Relaxed point defects in Sc6Sb5Te (C2/m)

Each is one defect in a periodic cell, named by the atoms that it adds and removes. Nearby atoms may have rearranged, and its site needn't be the most stable one. Unless it was free, the lattice is the bulk crystal's, which may come from another functional.

One interstitial P atom (PSb30Sc36Te6), relaxed in r2SCAN+rVV10 with the lattice free:
73
Lattice="-0.0143 -12.4789 -0.0683 8.3734 -18.6716 6.6769 3.5208 -18.6028 20.3122" pbc="T T T"
Sc 1.156 -14.678 1.551
Sc 1.205 -10.355 1.598
Sc 1.239 -6.24 1.655
Te 2.354 -12.574 3.226
Sb 2.435 -16.695 3.324
Sb 2.395 -8.331 3.32
Sc 3.496 -10.54 4.912
Sc 3.634 -14.603 4.997
Sc 3.694 -18.921 5.074
P 5.168 -21.369 5.623
Sb 8.325 -26.971 6.656
Sb 1.208 -18.619 6.736
Sb 4.795 -16.618 6.707
Sb 1.232 -14.495 6.685
Sb 4.79 -12.48 6.677
Sb 1.166 -10.377 6.73
Sb 4.429 -20.152 7.575
Sc 5.85 -22.607 8.031
Sc 5.93 -27.01 8.331
Sc 2.375 -16.506 8.421
Sc 2.441 -12.401 8.394
Sc 1.964 -20.848 8.56
Sc 6.263 -18.36 8.571
Te 7.143 -24.821 9.999
Sb 7.176 -20.747 10.047
Sb 3.572 -22.8 10.064
Sb 3.578 -14.462 10.132
Sb 7.262 -28.877 10.161
Te 3.538 -18.572 10.217
Sc 8.315 -31.143 11.715
Sc 8.436 -26.864 11.822
Sc 4.73 -24.865 11.769
Sc 8.418 -22.77 11.753
Sc 4.789 -20.743 11.81
Sc 4.803 -16.472 11.869
Sb 5.97 -31.098 13.409
Sb 2.364 -24.892 13.447
Sb 5.984 -22.81 13.438
Sb 5.967 -26.895 13.464
Sb 2.36 -20.697 13.48
Sb 2.359 -16.573 13.52
Sc 7.211 -33.215 15.008
Sc 7.091 -28.997 15.122
Sc 3.526 -26.991 15.124
Sc 7.208 -24.844 15.134
Sc 3.562 -22.774 15.108
Sc 3.617 -18.628 15.161
Sb 8.352 -35.238 16.792
Te 8.355 -31.093 16.802
Sb 4.722 -29.021 16.846
Te 4.747 -24.867 16.847
Sb 4.889 -20.712 16.771
Sb 8.159 -26.931 16.981
Sc 9.459 -37.299 18.54
Sc 9.563 -33.19 18.52
Sc 5.914 -31.091 18.521
Sc 9.573 -28.976 18.545
Sc 5.982 -22.746 18.567
Sc 5.84 -26.976 18.651
Sb 7.123 -33.158 20.189
Sb 3.535 -31.116 20.228
Sb 7.129 -29.049 20.222
Sb 3.559 -22.845 20.223
Sb 7.114 -24.849 20.273
Sc 8.306 -39.455 21.816
Sc 8.297 -35.208 21.86
Sc 8.379 -31.115 21.862
Sb 9.548 -41.519 23.456
Te 9.55 -37.309 23.535
Sb 9.529 -33.182 23.585
Sc 10.98 -39.408 25.124
Sc 10.665 -43.569 25.21
Sc 10.728 -35.198 25.337
